Relaxed structures from a DFT study of atomic Cl adsorbed on Ru(0001) precovered with 15.7 Si per nm²

They can include metastable forms and reference structures, such as a clean host or a free molecule. Learned potentials proposed many of the starting structures, and made any amorphous part.

A slab (Ru64Si16), relaxed in rev-vdW-DF2 with the first 32 atoms held:
80
Lattice="10.8425 0 0 -5.4212 9.3898 0 0 0 22.5" pbc="T T F"
Ru 0 1.565 6
Ru 2.711 1.565 6
Ru 5.421 1.565 6
Ru 8.132 1.565 6
Ru -1.355 3.912 6
Ru 1.355 3.912 6
Ru 4.066 3.912 6
Ru 6.777 3.912 6
Ru -2.711 6.26 6
Ru 0 6.26 6
Ru 2.711 6.26 6
Ru 5.421 6.26 6
Ru -4.066 8.607 6
Ru -1.355 8.607 6
Ru 1.355 8.607 6
Ru 4.066 8.607 6
Ru 1.355 0.783 8.138
Ru 4.066 0.783 8.138
Ru 6.777 0.783 8.138
Ru 9.487 0.783 8.138
Ru 0 3.13 8.138
Ru 2.711 3.13 8.138
Ru 5.421 3.13 8.138
Ru 8.132 3.13 8.138
Ru -1.355 5.477 8.138
Ru 1.355 5.477 8.138
Ru 4.066 5.477 8.138
Ru 6.777 5.477 8.138
Ru -2.711 7.825 8.138
Ru 0 7.825 8.138
Ru 2.711 7.825 8.138
Ru 5.421 7.825 8.138
Ru 2.718 1.555 10.235
Ru 5.426 1.561 10.209
Ru -1.364 3.903 10.248
Ru 1.358 3.909 10.235
Ru 4.074 3.913 10.241
Ru 0.004 6.257 10.236
Ru 2.723 6.262 10.248
Ru -4.064 8.602 10.244
Ru -1.355 8.608 10.235
Ru 1.367 8.603 10.242
Ru 0.008 1.555 10.257
Ru 8.145 1.567 10.253
Ru 6.792 3.912 10.253
Ru 5.427 6.25 10.258
Ru -2.708 6.266 10.253
Ru 4.064 8.609 10.258
Ru 4.085 0.793 12.335
Ru 6.75 0.79 12.338
Ru 5.416 3.1 12.341
Ru 1.379 0.779 12.415
Ru 0.008 3.125 12.401
Ru 2.704 3.132 12.379
Ru 8.126 3.127 12.427
Ru -1.357 5.491 12.398
Ru 1.356 5.477 12.378
Ru 4.06 5.463 12.422
Ru 6.788 5.486 12.445
Ru -2.705 7.846 12.406
Ru -0.004 7.819 12.38
Ru 2.696 7.823 12.432
Ru 5.408 7.817 12.402
Ru 9.496 0.787 12.456
Si 8.027 1.432 14.311
Si 6.621 3.895 14.308
Si -1.226 3.992 14.315
Si 0.199 1.548 14.441
Si 2.883 1.568 14.375
Si 4.103 3.764 14.371
Si 1.372 3.958 14.419
Si 0.056 6.242 14.421
Si 5.436 6.23 14.429
Si 2.747 6.256 14.436
Si -2.613 6.443 14.438
Si -4.149 8.55 14.413
Si 4.047 8.609 14.431
Si -1.272 8.727 14.375
Si 1.252 8.694 14.371
Si 8.146 3.142 16.035

A slab (Ru64Si16), relaxed in rev-vdW-DF2 with the first 32 atoms held:
80
Lattice="10.8425 0 0 -5.4212 9.3898 0 0 0 22.5" pbc="T T F"
Ru 0 1.565 6
Ru 2.711 1.565 6
Ru 5.421 1.565 6
Ru 8.132 1.565 6
Ru -1.355 3.912 6
Ru 1.355 3.912 6
Ru 4.066 3.912 6
Ru 6.777 3.912 6
Ru -2.711 6.26 6
Ru 0 6.26 6
Ru 2.711 6.26 6
Ru 5.421 6.26 6
Ru -4.066 8.607 6
Ru -1.355 8.607 6
Ru 1.355 8.607 6
Ru 4.066 8.607 6
Ru 1.355 0.783 8.138
Ru 4.066 0.783 8.138
Ru 6.777 0.783 8.138
Ru 9.487 0.783 8.138
Ru 0 3.13 8.138
Ru 2.711 3.13 8.138
Ru 5.421 3.13 8.138
Ru 8.132 3.13 8.138
Ru -1.355 5.477 8.138
Ru 1.355 5.477 8.138
Ru 4.066 5.477 8.138
Ru 6.777 5.477 8.138
Ru -2.711 7.825 8.138
Ru 0 7.825 8.138
Ru 2.711 7.825 8.138
Ru 5.421 7.825 8.138
Ru 0.011 1.56 10.247
Ru 5.427 1.563 10.223
Ru -1.37 3.902 10.243
Ru 1.367 3.907 10.233
Ru -2.708 6.254 10.249
Ru 0.004 6.26 10.213
Ru -4.067 8.605 10.242
Ru -1.352 8.611 10.223
Ru 1.364 8.608 10.233
Ru 4.075 8.607 10.242
Ru 2.717 1.569 10.253
Ru 8.136 1.568 10.254
Ru 4.06 3.934 10.284
Ru 6.792 3.903 10.257
Ru 2.738 6.25 10.26
Ru 5.414 6.242 10.285
Ru 4.087 0.78 12.333
Ru 5.411 3.086 12.344
Ru 1.327 5.495 12.324
Ru -0.009 7.817 12.321
Ru 1.379 0.783 12.432
Ru 6.743 0.766 12.359
Ru 9.502 0.791 12.409
Ru -0.009 3.128 12.373
Ru 2.675 3.143 12.439
Ru -1.341 5.506 12.355
Ru 6.81 5.467 12.424
Ru -2.703 7.837 12.377
Ru 2.711 7.845 12.376
Ru 5.417 7.831 12.413
Ru 8.141 3.112 12.467
Ru 4.048 5.489 12.606
Si 8.036 1.34 14.328
Si 6.657 3.81 14.271
Si -1.245 4.09 14.319
Si 2.309 6.437 14.326
Si -1.272 8.634 14.34
Si 2.894 1.474 14.407
Si 0.168 1.577 14.426
Si 4.109 3.576 14.361
Si 1.21 4.069 14.355
Si 5.812 6.346 14.389
Si -2.43 6.43 14.398
Si -4.124 8.629 14.426
Si 1.204 8.602 14.374
Si 4.111 8.687 14.389
Si 4.026 5.538 15.727
Si 8.17 3.075 16.009

A slab (Ru64Si16), relaxed in rev-vdW-DF2 with the first 32 atoms held:
80
Lattice="10.8425 0 0 -5.4212 9.3898 0 0 0 22.5" pbc="T T F"
Ru 0 1.565 6
Ru 2.711 1.565 6
Ru 5.421 1.565 6
Ru 8.132 1.565 6
Ru -1.355 3.912 6
Ru 1.355 3.912 6
Ru 4.066 3.912 6
Ru 6.777 3.912 6
Ru -2.711 6.26 6
Ru 0 6.26 6
Ru 2.711 6.26 6
Ru 5.421 6.26 6
Ru -4.066 8.607 6
Ru -1.355 8.607 6
Ru 1.355 8.607 6
Ru 4.066 8.607 6
Ru 1.355 0.783 8.138
Ru 4.066 0.783 8.138
Ru 6.777 0.783 8.138
Ru 9.487 0.783 8.138
Ru 0 3.13 8.138
Ru 2.711 3.13 8.138
Ru 5.421 3.13 8.138
Ru 8.132 3.13 8.138
Ru -1.355 5.477 8.138
Ru 1.355 5.477 8.138
Ru 4.066 5.477 8.138
Ru 6.777 5.477 8.138
Ru -2.711 7.825 8.138
Ru 0 7.825 8.138
Ru 2.711 7.825 8.138
Ru 5.421 7.825 8.138
Ru 0.006 1.562 10.243
Ru 2.717 1.562 10.243
Ru 5.428 1.562 10.243
Ru 8.138 1.562 10.243
Ru -1.349 3.909 10.243
Ru 1.361 3.909 10.243
Ru 4.072 3.909 10.243
Ru 6.783 3.909 10.243
Ru -2.704 6.256 10.243
Ru 0.006 6.256 10.243
Ru 2.717 6.256 10.243
Ru 5.427 6.256 10.243
Ru -4.06 8.604 10.243
Ru -1.349 8.604 10.243
Ru 1.361 8.604 10.243
Ru 4.072 8.604 10.243
Ru 1.355 0.783 12.396
Ru 4.066 0.783 12.396
Ru 6.777 0.783 12.396
Ru 9.487 0.783 12.396
Ru 0 3.13 12.396
Ru 2.71 3.13 12.396
Ru 5.421 3.13 12.396
Ru 8.132 3.13 12.396
Ru -1.355 5.477 12.396
Ru 1.355 5.478 12.396
Ru 4.066 5.477 12.396
Ru 6.777 5.478 12.396
Ru -2.711 7.825 12.396
Ru 0 7.825 12.396
Ru 2.71 7.825 12.396
Ru 5.421 7.825 12.396
Si 0.012 1.56 14.415
Si 2.722 1.559 14.415
Si 5.433 1.56 14.415
Si 8.143 1.559 14.415
Si -1.347 3.906 14.415
Si 1.364 3.907 14.415
Si 4.074 3.906 14.415
Si 6.785 3.907 14.415
Si -2.699 6.255 14.415
Si 0.011 6.254 14.415
Si 2.722 6.255 14.415
Si 5.432 6.254 14.415
Si -4.058 8.601 14.415
Si -1.346 8.602 14.415
Si 1.364 8.601 14.415
Si 4.075 8.602 14.415

A slab (Ru64Si16), relaxed in rev-vdW-DF2 with the first 32 atoms held:
80
Lattice="10.8425 0 0 -5.4212 9.3898 0 0 0 22.5" pbc="T T F"
Ru 0 1.565 6
Ru 2.711 1.565 6
Ru 5.421 1.565 6
Ru 8.132 1.565 6
Ru -1.355 3.912 6
Ru 1.355 3.912 6
Ru 4.066 3.912 6
Ru 6.777 3.912 6
Ru -2.711 6.26 6
Ru 0 6.26 6
Ru 2.711 6.26 6
Ru 5.421 6.26 6
Ru -4.066 8.607 6
Ru -1.355 8.607 6
Ru 1.355 8.607 6
Ru 4.066 8.607 6
Ru 1.355 0.783 8.138
Ru 4.066 0.783 8.138
Ru 6.777 0.783 8.138
Ru 9.487 0.783 8.138
Ru 0 3.13 8.138
Ru 2.711 3.13 8.138
Ru 5.421 3.13 8.138
Ru 8.132 3.13 8.138
Ru -1.355 5.477 8.138
Ru 1.355 5.477 8.138
Ru 4.066 5.477 8.138
Ru 6.777 5.477 8.138
Ru -2.711 7.825 8.138
Ru 0 7.825 8.138
Ru 2.711 7.825 8.138
Ru 5.421 7.825 8.138
Ru 5.42 1.569 10.231
Ru 8.143 1.57 10.232
Ru -1.354 3.901 10.231
Ru 1.359 3.906 10.242
Ru 6.783 3.909 10.241
Ru 0.009 6.249 10.23
Ru -2.715 6.259 10.231
Ru -1.362 8.611 10.228
Ru 1.369 8.605 10.23
Ru 4.073 8.608 10.242
Ru 0.02 1.554 10.264
Ru 2.715 1.554 10.256
Ru 4.069 3.937 10.281
Ru 5.402 6.245 10.281
Ru 2.723 6.253 10.28
Ru -4.055 8.609 10.256
Ru 4.092 0.777 12.35
Ru 6.758 0.79 12.323
Ru -1.371 5.49 12.323
Ru -2.693 7.805 12.35
Ru -0.014 7.833 12.345
Ru 9.493 0.795 12.412
Ru -0.008 3.119 12.412
Ru 2.691 3.137 12.39
Ru 5.428 3.098 12.364
Ru 8.127 3.133 12.406
Ru 1.324 5.479 12.416
Ru 6.808 5.487 12.364
Ru 5.406 7.838 12.39
Ru 2.693 7.851 12.416
Ru 1.393 0.761 12.511
Ru 4.036 5.495 12.601
Si 8.047 1.475 14.287
Si 4.149 3.598 14.342
Si 6.747 3.93 14.266
Si -1.32 4.03 14.287
Si 5.735 6.345 14.342
Si 2.907 1.543 14.404
Si 1.305 3.856 14.374
Si -0.276 6.313 14.378
Si 2.219 6.543 14.406
Si -3.95 8.449 14.404
Si -1.344 8.6 14.359
Si 4.09 8.681 14.374
Si 1.172 8.819 14.378
Si 0.148 1.482 14.473
Si 3.95 5.545 15.703
Si 8.158 3.114 16.071

A slab (ClRu64Si16), relaxed in rev-vdW-DF2 with the first 32 atoms held:
81
Lattice="10.8425 0 0 -5.4212 9.3898 0 0 0 22.5" pbc="T T F"
Ru 0 1.565 6
Ru 2.711 1.565 6
Ru 5.421 1.565 6
Ru 8.132 1.565 6
Ru -1.355 3.912 6
Ru 1.355 3.912 6
Ru 4.066 3.912 6
Ru 6.777 3.912 6
Ru -2.711 6.26 6
Ru 0 6.26 6
Ru 2.711 6.26 6
Ru 5.421 6.26 6
Ru -4.066 8.607 6
Ru -1.355 8.607 6
Ru 1.355 8.607 6
Ru 4.066 8.607 6
Ru 1.355 0.783 8.138
Ru 4.066 0.783 8.138
Ru 6.777 0.783 8.138
Ru 9.487 0.783 8.138
Ru 0 3.13 8.138
Ru 2.711 3.13 8.138
Ru 5.421 3.13 8.138
Ru 8.132 3.13 8.138
Ru -1.355 5.477 8.138
Ru 1.355 5.477 8.138
Ru 4.066 5.477 8.138
Ru 6.777 5.477 8.138
Ru -2.711 7.825 8.138
Ru 0 7.825 8.138
Ru 2.711 7.825 8.138
Ru 5.421 7.825 8.138
Ru 2.716 1.562 10.237
Ru 5.426 1.563 10.236
Ru 4.072 3.908 10.236
Ru 2.72 6.256 10.233
Ru 5.423 6.259 10.235
Ru -4.059 8.604 10.236
Ru -1.351 8.604 10.236
Ru 1.359 8.605 10.23
Ru 4.074 8.602 10.233
Ru 0.006 1.577 10.255
Ru 8.136 1.575 10.25
Ru -1.349 3.909 10.274
Ru 1.349 3.901 10.255
Ru 6.792 3.901 10.255
Ru -2.693 6.252 10.254
Ru -0.006 6.251 10.25
Ru 1.357 0.771 12.391
Ru 4.067 0.782 12.394
Ru 6.771 0.77 12.382
Ru 9.483 0.758 12.358
Ru 2.722 3.135 12.391
Ru 5.412 3.131 12.391
Ru 1.374 5.493 12.357
Ru 4.065 5.481 12.388
Ru 6.758 5.488 12.357
Ru -2.716 7.832 12.39
Ru 0.008 7.836 12.383
Ru 2.713 7.824 12.373
Ru 5.418 7.824 12.388
Ru 0.018 3.12 12.51
Ru 8.108 3.115 12.496
Ru -1.355 5.506 12.495
Si -1.368 3.921 14.29
Si 0.012 1.445 14.394
Si 8.108 1.443 14.398
Si 5.422 1.543 14.416
Si 2.732 1.552 14.409
Si 4.076 3.914 14.419
Si 6.687 3.947 14.401
Si 1.465 3.963 14.394
Si -2.785 6.32 14.401
Si 0.093 6.34 14.398
Si 2.739 6.271 14.406
Si 5.409 6.267 14.402
Si -4.063 8.598 14.419
Si -1.336 8.618 14.416
Si 1.384 8.59 14.418
Si 4.071 8.578 14.406
Cl -1.34 3.904 16.386
